Relaxed structures: Fm-3m Ag(100) on C2/c Ba2ZnO3(001)

4 cells of Ag(100) on 1 of Ba2ZnO3(001), with [01-1] along [100]; the film is strained by +0.5% and −1.9% in the plane and +1.0% along its normal. The learned potential PET-MAD placed the film on the substrate, for up to three pairs of terminations. DFT then relaxed up to 6 Å on each side of the interface, with the rest of the substrate held and the rest of the film rigid, and the same atoms of each slab alone.

The interface (24 Ag, 12 Ba, 18 O and 6 Zn atoms), relaxed in r2SCAN+rVV10:
60
Lattice="5.8028 0 0 2.9014 5.6641 0 0 0 43.2" pbc="T T F"
O 6.508 4.355 6.552
Ba 3.178 4.28 6.867
O 2.915 1.947 7.715
Zn 3.253 0.021 7.884
Ba 6.131 2.322 7.926
O 4.865 4.572 9.044
O 7.809 5.615 9.01
Zn 3.605 5.649 10.129
Ba 3.586 2.306 10.314
O 6.758 1.919 10.527
Ba 6.494 4.479 11.236
O 3.439 4.546 11.771
O 3.748 1.118 12.633
Ba 0.7 1.177 13.145
O 6.205 3.725 13.868
Ba 3.605 3.339 14.116
Zn 6.495 5.641 14.248
O 2.332 1.077 15.335
O 8.135 5.631 15.335
Zn 3.972 5.641 16.422
Ba 6.862 3.339 16.555
O 4.263 3.725 16.803
Ba 3.964 1.177 17.525
O 0.917 1.118 18.038
O 7.029 4.546 18.9
Ba 3.963 4.485 19.433
O 3.729 1.933 20.137
Ba 6.867 2.308 20.337
Zn 3.955 0.009 20.53
O 5.574 4.591 21.613
O 8.461 5.659 21.672
Zn 1.429 0.075 22.776
O 1.786 1.98 22.846
Ba 4.334 2.303 22.803
Ba 7.25 4.314 23.684
O 4.073 4.457 24.222
Ag 1.136 0.252 26.169
Ag 4.04 3.067 26.313
Ag 4.031 0.286 26.501
Ag 6.915 3.024 26.566
Ag 2.617 4.494 28.43
Ag 5.443 4.502 28.438
Ag 2.576 1.646 28.454
Ag 5.478 1.641 28.457
Ag 1.125 0.241 30.514
Ag 4.027 0.229 30.514
Ag 4.031 3.066 30.508
Ag 6.933 3.08 30.509
Ag 2.579 1.654 32.575
Ag 5.48 1.654 32.575
Ag 2.579 4.486 32.575
Ag 5.48 4.486 32.575
Ag 1.125 0.234 34.642
Ag 4.027 0.234 34.642
Ag 4.027 3.066 34.642
Ag 6.928 3.066 34.642
Ag 2.575 1.652 36.671
Ag 5.476 1.652 36.671
Ag 2.575 4.484 36.671
Ag 5.476 4.484 36.671

The slab of C2/c Ba2ZnO3(001) alone (12 Ba, 18 O and 6 Zn atoms), relaxed in r2SCAN+rVV10:
36
Lattice="5.8028 0 0 2.9014 5.6641 0 0 0 30.72" pbc="T T F"
O 6.508 4.355 6.576
Ba 3.178 4.28 6.891
O 2.915 1.947 7.74
Zn 3.253 0.021 7.909
Ba 6.131 2.322 7.951
O 7.809 5.615 9.035
O 4.865 4.572 9.068
Zn 3.605 5.649 10.153
Ba 3.586 2.306 10.338
O 6.758 1.919 10.551
Ba 6.494 4.479 11.26
O 3.439 4.546 11.795
O 3.748 1.118 12.657
Ba 0.7 1.177 13.169
O 6.205 3.725 13.892
Ba 3.605 3.339 14.14
Zn 6.495 5.641 14.273
O 2.332 1.077 15.36
O 8.135 5.631 15.36
Zn 3.972 5.641 16.446
Ba 6.862 3.339 16.579
O 4.263 3.725 16.827
Ba 3.964 1.177 17.55
O 0.917 1.118 18.062
O 7.029 4.546 18.924
Ba 3.976 4.498 19.455
O 3.707 1.933 20.162
Ba 6.887 2.31 20.383
Zn 6.866 5.659 20.559
O 5.614 4.578 21.656
O 8.469 5.632 21.675
Ba 4.33 2.329 22.746
Zn 1.413 0.037 22.821
O 1.745 1.968 22.97
Ba 7.277 4.296 23.816
O 3.963 4.356 24.14

The strained slab of Fm-3m Ag(100) alone (24 Ag atoms), relaxed in r2SCAN+rVV10:
24
Lattice="5.8028 0 0 2.9014 5.6641 0 0 0 24" pbc="T T F"
Ag 1.134 0.235 6.874
Ag 4.035 0.235 6.874
Ag 4.035 3.067 6.874
Ag 6.936 3.067 6.874
Ag 2.585 1.65 8.903
Ag 5.487 1.65 8.903
Ag 2.585 4.482 8.903
Ag 5.487 4.482 8.903
Ag 1.135 0.234 10.97
Ag 4.036 0.234 10.97
Ag 4.036 3.067 10.97
Ag 6.938 3.067 10.97
Ag 2.586 1.651 13.03
Ag 5.488 1.651 13.03
Ag 2.586 4.483 13.03
Ag 5.488 4.483 13.03
Ag 1.133 0.231 15.098
Ag 4.035 0.231 15.098
Ag 4.035 3.063 15.098
Ag 6.936 3.063 15.098
Ag 2.583 1.648 17.126
Ag 5.484 1.648 17.126
Ag 2.583 4.481 17.126
Ag 5.484 4.481 17.126
